Relaxed structures from a DFT study of O at the coincidence interface of Ru(0001) with N-terminated TiN(111)

They can include metastable forms and reference structures, such as a clean host or a free molecule. Learned potentials proposed many of the starting structures, and made any amorphous part.

A slab (N52ORu96Ti39), relaxed in r2SCAN with the first 42 atoms held:
188
Lattice="10.8172 0 0 -5.4086 9.368 0 0 0 32.32" pbc="T T F"
Ti 9.144 0.447 12.426
Ti 2.055 4.119 12.426
Ti -0.004 6.265 12.419
Ti 2.906 6.959 12.419
Ti -2.037 8.423 12.426
Ti 0.85 9.132 12.419
Ti 4.148 1.972 12.506
Ti 7.049 2.635 12.461
Ti -0.861 3.333 12.506
Ti 4.997 4.84 12.461
Ti -2.885 5.514 12.461
Ti 5.874 7.683 12.506
Ti 1.251 1.207 12.551
N 6.66 4.33 13.327
N 5.814 1.442 13.391
N 8.689 2.129 13.389
N 3.739 3.672 13.389
N -1.234 5.041 13.391
N 4.582 6.506 13.391
N -3.267 7.187 13.389
N 2.965 0.698 13.546
N 0.834 2.946 13.546
N 1.654 5.78 13.539
N -0.399 7.939 13.539
N 2.498 8.637 13.539
N 5.362 9.345 13.546
Ru 1.289 4.349 15.199
Ru -1.455 8.971 15.199
Ru 3.919 9.037 15.199
Ru 2.671 1.917 15.264
Ru 5.382 1.933 15.306
Ru 8.087 2.047 15.318
Ru -0.074 2.081 15.264
Ru 3.969 4.234 15.318
Ru 6.66 4.33 15.319
Ru -1.444 4.422 15.306
Ru 2.573 6.64 15.287
Ru 5.222 6.634 15.306
Ru -2.895 6.707 15.318
Ru -0.114 6.713 15.287
Ru -4.252 8.99 15.264
Ru 1.293 9.004 15.287
O 6.246 6.02 3.88
Ti 6.246 6.015 5.494
N 6.681 4.256 6.355
N 4.507 6.511 6.361
N -3.274 7.27 6.366
N 0.006 -0.001 6.516
N 2.906 0.735 6.532
N 5.826 1.448 6.521
N 8.751 2.167 6.521
N 0.834 2.883 6.532
N 3.752 3.611 6.507
N -1.252 5.052 6.505
N 1.664 5.759 6.519
N -0.419 7.936 6.52
N 2.501 8.653 6.518
Ti 7.494 0.968 7.247
Ti 5.449 3.185 7.203
Ti 8.27 3.883 7.204
Ti 3.392 5.319 7.207
Ti -1.729 6.733 7.207
Ti 1.246 7.449 7.237
Ti 4.193 8.116 7.209
Ti -3.745 8.828 7.224
Ti 4.574 0.252 7.255
Ti -0.419 1.681 7.269
Ti 2.506 2.41 7.269
Ti 0.417 4.572 7.256
N 9.159 0.508 8.83
N 4.139 1.913 8.835
N 7.071 2.673 8.785
N -0.814 3.36 8.838
N 2.071 4.071 8.835
N 0.021 6.242 8.816
N 2.943 6.966 8.782
N -2.098 8.4 8.796
N 0.833 9.136 8.806
N 1.245 1.218 8.858
N 4.952 4.767 8.852
N -2.854 5.516 8.851
N 5.818 7.755 8.865
Ti 6.646 4.359 9.816
Ti 4.618 6.503 9.834
Ti -3.334 7.179 9.837
Ti 0.005 0.018 9.935
Ti 2.898 0.718 9.941
Ti 5.791 1.44 9.908
Ti 8.727 2.177 9.909
Ti 0.834 2.887 9.942
Ti 3.739 3.609 9.909
Ti -1.225 5.032 9.907
Ti 1.688 5.776 9.893
Ti -0.399 7.906 9.889
Ti 2.499 8.664 9.891
N 4.575 0.233 11.138
N 7.489 0.963 11.122
N 5.405 3.116 11.112
N 8.332 3.847 11.115
N 3.326 5.294 11.129
N 6.242 6.019 11.092
N -1.653 6.739 11.125
N 1.255 7.452 11.132
N 4.152 8.181 11.139
N -0.41 1.691 11.19
N 2.488 2.389 11.19
N 0.438 4.575 11.153
N -3.747 8.904 11.182
Ru -0.106 0.437 17.337
Ru 2.594 0.418 17.337
Ru 5.295 0.414 17.346
Ru 8.017 0.43 17.336
Ru 1.261 2.765 17.336
Ru -0.086 5.107 17.347
Ru 2.602 5.103 17.336
Ru -1.46 7.456 17.336
Ru 1.25 7.452 17.333
Ru 3.948 7.468 17.347
Ru 3.951 2.749 17.364
Ru -1.436 2.775 17.365
Ru 6.664 2.775 17.373
Ru -2.814 5.112 17.373
Ru 5.309 5.102 17.373
Ru -4.174 7.464 17.364
Ru -0.097 1.991 19.491
Ru 2.604 1.98 19.491
Ru 5.314 1.983 19.484
Ru 8.015 1.993 19.484
Ru -1.454 4.337 19.484
Ru 1.256 4.326 19.472
Ru 3.958 4.322 19.484
Ru 6.659 4.329 19.495
Ru -2.814 6.671 19.485
Ru -0.105 6.672 19.466
Ru 2.603 6.668 19.467
Ru 5.3 6.667 19.484
Ru -4.165 9.014 19.491
Ru -1.459 9.009 19.472
Ru 1.252 9.015 19.466
Ru 3.954 9.019 19.471
Ru -0.104 0.425 21.64
Ru 2.603 0.426 21.64
Ru 5.307 0.424 21.637
Ru 8.011 0.423 21.632
Ru -1.453 2.769 21.634
Ru 1.249 2.771 21.639
Ru 3.952 2.767 21.634
Ru 6.659 2.767 21.638
Ru -2.806 5.113 21.639
Ru -0.101 5.113 21.637
Ru 2.598 5.112 21.632
Ru 5.304 5.111 21.638
Ru -4.16 7.455 21.635
Ru -1.452 7.455 21.632
Ru 1.249 7.453 21.627
Ru 3.951 7.454 21.636
Ru -0.104 1.987 23.771
Ru 2.6 1.988 23.771
Ru 5.304 1.988 23.768
Ru 8.01 1.987 23.768
Ru -1.456 4.33 23.768
Ru 1.248 4.33 23.766
Ru 3.951 4.329 23.768
Ru 6.657 4.33 23.77
Ru -2.808 6.673 23.768
Ru -0.104 6.673 23.767
Ru 2.599 6.671 23.767
Ru 5.304 6.672 23.769
Ru -4.16 9.014 23.771
Ru -1.456 9.014 23.767
Ru 1.249 9.013 23.767
Ru 3.952 9.014 23.767
Ru -0.102 0.427 25.817
Ru 2.601 0.428 25.816
Ru 5.308 0.425 25.814
Ru 8.01 0.425 25.814
Ru -1.454 2.769 25.813
Ru 1.248 2.769 25.816
Ru 3.953 2.768 25.813
Ru 6.658 2.767 25.812
Ru -2.806 5.112 25.812
Ru -0.102 5.114 25.814
Ru 2.6 5.112 25.814
Ru 5.304 5.111 25.812
Ru -4.16 7.453 25.814
Ru -1.454 7.454 25.814
Ru 1.249 7.453 25.812
Ru 3.95 7.452 25.814

A slab (N52Ru96Ti39), relaxed in r2SCAN with the first 42 atoms held:
187
Lattice="10.8172 0 0 -5.4086 9.368 0 0 0 32.32" pbc="T T F"
Ti 9.144 0.447 12.426
Ti 2.055 4.119 12.426
Ti -0.004 6.265 12.419
Ti 2.906 6.959 12.419
Ti -2.037 8.423 12.426
Ti 0.85 9.132 12.419
Ti 4.148 1.972 12.506
Ti 7.049 2.635 12.461
Ti -0.861 3.333 12.506
Ti 4.997 4.84 12.461
Ti -2.885 5.514 12.461
Ti 5.874 7.683 12.506
Ti 1.251 1.207 12.551
N 6.66 4.33 13.327
N 5.814 1.442 13.391
N 8.689 2.129 13.389
N 3.739 3.672 13.389
N -1.234 5.041 13.391
N 4.582 6.506 13.391
N -3.267 7.187 13.389
N 2.965 0.698 13.546
N 0.834 2.946 13.546
N 1.654 5.78 13.539
N -0.399 7.939 13.539
N 2.498 8.637 13.539
N 5.362 9.345 13.546
Ru 1.289 4.349 15.199
Ru -1.455 8.971 15.199
Ru 3.919 9.037 15.199
Ru 2.671 1.917 15.264
Ru 5.382 1.933 15.306
Ru 8.087 2.047 15.318
Ru -0.074 2.081 15.264
Ru 3.969 4.234 15.318
Ru 6.66 4.33 15.319
Ru -1.444 4.422 15.306
Ru 2.573 6.64 15.287
Ru 5.222 6.634 15.306
Ru -2.895 6.707 15.318
Ru -0.114 6.713 15.287
Ru -4.252 8.99 15.264
Ru 1.293 9.004 15.287
Ti 6.245 6.013 5.769
N 6.656 4.332 6.376
N 4.586 6.494 6.383
N -3.328 7.209 6.387
N 0.002 0.009 6.523
N 2.885 0.706 6.532
N 5.812 1.465 6.519
N 8.736 2.198 6.521
N 0.834 2.883 6.529
N 3.743 3.602 6.514
N -1.24 5.049 6.511
N 1.699 5.755 6.518
N -0.427 7.915 6.516
N 2.523 8.656 6.516
Ti 4.566 0.239 7.28
Ti 7.487 0.978 7.272
Ti -0.426 1.703 7.305
Ti 2.49 2.39 7.306
Ti 5.409 3.154 7.263
Ti 8.308 3.884 7.265
Ti 0.442 4.567 7.294
Ti 3.375 5.285 7.267
Ti -1.683 6.713 7.265
Ti 1.259 7.447 7.262
Ti 4.185 8.165 7.27
Ti -3.766 8.859 7.284
N 9.157 0.501 8.795
N 1.247 1.212 8.82
N 4.147 1.917 8.797
N 7.069 2.676 8.763
N -0.822 3.363 8.799
N 2.076 4.077 8.798
N 4.948 4.761 8.843
N -2.849 5.513 8.842
N 0.015 6.247 8.779
N 2.944 6.966 8.759
N -2.097 8.397 8.774
N 0.834 9.136 8.775
N 5.818 7.762 8.857
Ti 6.646 4.36 9.839
Ti 5.798 1.437 9.925
Ti 8.729 2.164 9.931
Ti 3.733 3.613 9.934
Ti -1.224 5.033 9.932
Ti 1.68 5.788 9.919
Ti 4.612 6.508 9.864
Ti -3.33 7.187 9.866
Ti -0.398 7.911 9.912
Ti 2.491 8.658 9.914
Ti 0.01 0.016 9.96
Ti 2.908 0.724 9.962
Ti 0.833 2.888 9.962
N 4.577 0.237 11.14
N 7.489 0.965 11.123
N 5.407 3.117 11.111
N 8.331 3.846 11.113
N 3.327 5.294 11.129
N 6.241 6.017 11.095
N -1.656 6.738 11.126
N 1.254 7.453 11.138
N 4.155 8.179 11.141
N -0.409 1.695 11.185
N 2.49 2.389 11.185
N 0.435 4.573 11.151
N -3.746 8.902 11.18
Ru -0.105 0.438 17.337
Ru 2.594 0.419 17.337
Ru 5.296 0.415 17.346
Ru 8.017 0.431 17.336
Ru 1.262 2.766 17.336
Ru -0.085 5.108 17.347
Ru 2.603 5.104 17.336
Ru -1.46 7.457 17.336
Ru 1.25 7.453 17.333
Ru 3.949 7.469 17.347
Ru -1.436 2.776 17.365
Ru 3.952 2.75 17.364
Ru 6.665 2.776 17.373
Ru -2.814 5.113 17.373
Ru 5.31 5.104 17.373
Ru -4.173 7.465 17.364
Ru -0.096 1.993 19.491
Ru 2.605 1.982 19.491
Ru 5.315 1.985 19.484
Ru 8.016 1.995 19.484
Ru -1.453 4.338 19.484
Ru 1.257 4.328 19.472
Ru 3.959 4.323 19.485
Ru 6.66 4.331 19.495
Ru -2.813 6.673 19.485
Ru -0.104 6.673 19.466
Ru 2.604 6.67 19.467
Ru 5.301 6.668 19.485
Ru -4.164 9.016 19.491
Ru -1.458 9.01 19.472
Ru 1.253 9.017 19.466
Ru 3.955 9.021 19.471
Ru -0.103 0.428 21.64
Ru 2.604 0.428 21.64
Ru 5.308 0.426 21.637
Ru 8.011 0.425 21.632
Ru -1.452 2.771 21.634
Ru 1.25 2.773 21.64
Ru 3.954 2.769 21.634
Ru 6.66 2.769 21.639
Ru -2.805 5.115 21.639
Ru -0.099 5.115 21.637
Ru 2.599 5.114 21.632
Ru 5.305 5.113 21.638
Ru -4.159 7.457 21.634
Ru -1.451 7.457 21.633
Ru 1.25 7.455 21.627
Ru 3.952 7.456 21.637
Ru -0.102 1.99 23.771
Ru 2.601 1.99 23.771
Ru 5.305 1.99 23.768
Ru 8.011 1.99 23.768
Ru -1.454 4.332 23.768
Ru 1.249 4.332 23.766
Ru 3.953 4.332 23.768
Ru 6.658 4.333 23.77
Ru -2.807 6.676 23.768
Ru -0.102 6.676 23.767
Ru 2.601 6.674 23.767
Ru 5.306 6.675 23.769
Ru -4.159 9.017 23.771
Ru -1.455 9.017 23.766
Ru 1.251 9.016 23.767
Ru 3.954 9.017 23.766
Ru -0.1 0.43 25.817
Ru 2.602 0.431 25.816
Ru 5.31 0.428 25.814
Ru 8.011 0.428 25.814
Ru -1.453 2.772 25.813
Ru 1.25 2.772 25.816
Ru 3.955 2.771 25.813
Ru 6.66 2.77 25.812
Ru -2.805 5.115 25.812
Ru -0.101 5.117 25.814
Ru 2.602 5.115 25.814
Ru 5.306 5.114 25.812
Ru -4.159 7.456 25.813
Ru -1.452 7.457 25.814
Ru 1.251 7.456 25.811
Ru 3.952 7.455 25.814
